Relaxed surfaces of ReGaSi (P4/nmm)

Miller indices refer to the conventional cell with roughly a = 3.2 Å, c = 8.0 Å. A slab's termination, or an adsorbate's site, needn't be the most stable one. Unless it was free, the lattice is the bulk crystal's, which may come from another functional.

A (001) slab (2 Ga, 2 Re and 2 Si atoms), relaxed in RPBE:
6
Lattice="3.2254 0 0 0 3.2254 0 0 0 21.2652" pbc="T T F"
Ga 0.806 0.806 7.242
Re 2.419 2.419 8.811
Si 0.806 0.806 9.955
Si 2.419 2.419 11.31
Re 0.806 0.806 12.454
Ga 2.419 2.419 14.024

A (001) slab with C added as an adsorbate (1 C, 8 Ga, 8 Re and 8 Si atoms), relaxed in RPBE with the first 12 atoms held:
25
Lattice="6.4508 0 0 0 6.4508 0 0 0 21.2652" pbc="T T F"
Ga 0.806 0.806 5.992
Ga 4.032 0.806 5.992
Ga 0.806 4.032 5.992
Ga 4.032 4.032 5.992
Re 2.419 2.419 7.561
Re 5.644 2.419 7.561
Re 2.419 5.644 7.561
Re 5.644 5.644 7.561
Si 0.806 0.806 8.705
Si 4.032 0.806 8.705
Si 0.806 4.032 8.705
Si 4.032 4.032 8.705
Si 5.661 5.676 10.048
Si 2.368 2.41 10.097
Si 5.683 2.43 10.078
Si 2.426 5.637 10.114
Re 0.789 0.788 11.226
Re 4.013 0.861 11.246
Re 0.798 4.031 11.208
Re 4.052 4.001 11.204
C 3.996 2.399 12.712
Ga 5.664 5.665 12.672
Ga 5.978 2.347 12.985
Ga 2.384 5.926 13.006
Ga 2.336 3.333 13.334

A (001) slab (8 Ga, 8 Re and 8 Si atoms), relaxed in RPBE with the first 12 atoms held:
24
Lattice="6.4508 0 0 0 6.4508 0 0 0 21.2652" pbc="T T F"
Ga 0.806 0.806 5.992
Ga 4.032 0.806 5.992
Ga 0.806 4.032 5.992
Ga 4.032 4.032 5.992
Re 2.419 2.419 7.561
Re 5.644 2.419 7.561
Re 2.419 5.644 7.561
Re 5.644 5.644 7.561
Si 0.806 0.806 8.705
Si 4.032 0.806 8.705
Si 0.806 4.032 8.705
Si 4.032 4.032 8.705
Si 2.419 2.42 10.063
Si 5.645 2.42 10.061
Si 2.419 5.646 10.061
Si 5.645 5.646 10.062
Re 0.806 0.808 11.205
Re 4.032 0.808 11.206
Re 0.806 4.033 11.206
Re 4.032 4.033 11.205
Ga 2.42 2.425 12.789
Ga 5.644 2.423 12.78
Ga 2.42 5.648 12.78
Ga 5.644 5.647 12.786

A (001) slab with O added as an adsorbate (8 Ga, 1 O, 8 Re and 8 Si atoms), relaxed in RPBE with the first 12 atoms held:
25
Lattice="6.4508 0 0 0 6.4508 0 0 0 21.2652" pbc="T T F"
Ga 0.806 0.806 5.992
Ga 4.032 0.806 5.992
Ga 0.806 4.032 5.992
Ga 4.032 4.032 5.992
Re 2.419 2.419 7.561
Re 5.644 2.419 7.561
Re 2.419 5.644 7.561
Re 5.644 5.644 7.561
Si 0.806 0.806 8.705
Si 4.032 0.806 8.705
Si 0.806 4.032 8.705
Si 4.032 4.032 8.705
Si 2.419 5.644 10.042
Si 5.644 5.644 10.043
Si 2.419 2.419 10.148
Si 5.644 2.419 10.135
Re 0.792 0.762 11.205
Re 4.046 0.762 11.205
Re 0.792 4.076 11.205
Re 4.046 4.076 11.205
Ga 2.419 5.644 12.651
Ga 5.644 5.644 12.707
Ga 1.038 2.419 13.241
Ga 3.8 2.419 13.241
O 2.419 2.419 14.47

A (001) slab with O added as an adsorbate (8 Ga, 1 O, 8 Re and 8 Si atoms), relaxed in RPBE with the first 12 atoms held:
25
Lattice="6.4508 0 0 0 6.4508 0 0 0 21.2652" pbc="T T F"
Ga 0.806 0.806 5.992
Ga 4.032 0.806 5.992
Ga 0.806 4.032 5.992
Ga 4.032 4.032 5.992
Re 2.419 2.419 7.561
Re 5.644 2.419 7.561
Re 2.419 5.644 7.561
Re 5.644 5.644 7.561
Si 0.806 0.806 8.705
Si 4.032 0.806 8.705
Si 0.806 4.032 8.705
Si 4.032 4.032 8.705
Si 2.418 2.418 10.061
Si 5.627 2.446 10.083
Si 2.446 5.627 10.083
Si 5.65 5.65 10.074
Re 0.83 0.83 11.145
Re 4.013 4.013 11.189
Re 4.05 0.808 11.265
Re 0.808 4.05 11.265
Ga 2.475 2.475 12.79
Ga 5.546 5.546 12.791
Ga 5.811 2.279 12.864
Ga 2.279 5.811 12.864
O 1.175 1.175 13.512

A (001) slab (8 Ga, 8 Re and 8 Si atoms), relaxed in RPBE with the first 12 atoms held:
24
Lattice="6.4508 0 0 0 6.4508 0 0 0 21.2652" pbc="T T F"
Ga 0.806 0.806 5.992
Ga 4.032 0.806 5.992
Ga 0.806 4.032 5.992
Ga 4.032 4.032 5.992
Re 2.419 2.419 7.561
Re 5.644 2.419 7.561
Re 2.419 5.644 7.561
Re 5.644 5.644 7.561
Si 0.806 0.806 8.705
Si 4.032 0.806 8.705
Si 0.806 4.032 8.705
Si 4.032 4.032 8.705
Si 2.419 5.644 10.045
Si 5.644 5.644 10.046
Si 2.419 2.419 10.138
Si 5.644 2.419 10.139
Re 0.803 0.774 11.198
Re 4.035 0.774 11.198
Re 0.803 4.064 11.198
Re 4.035 4.064 11.198
Ga 2.419 5.644 12.669
Ga 5.644 5.644 12.687
Ga 1.085 2.419 13.274
Ga 3.754 2.419 13.274
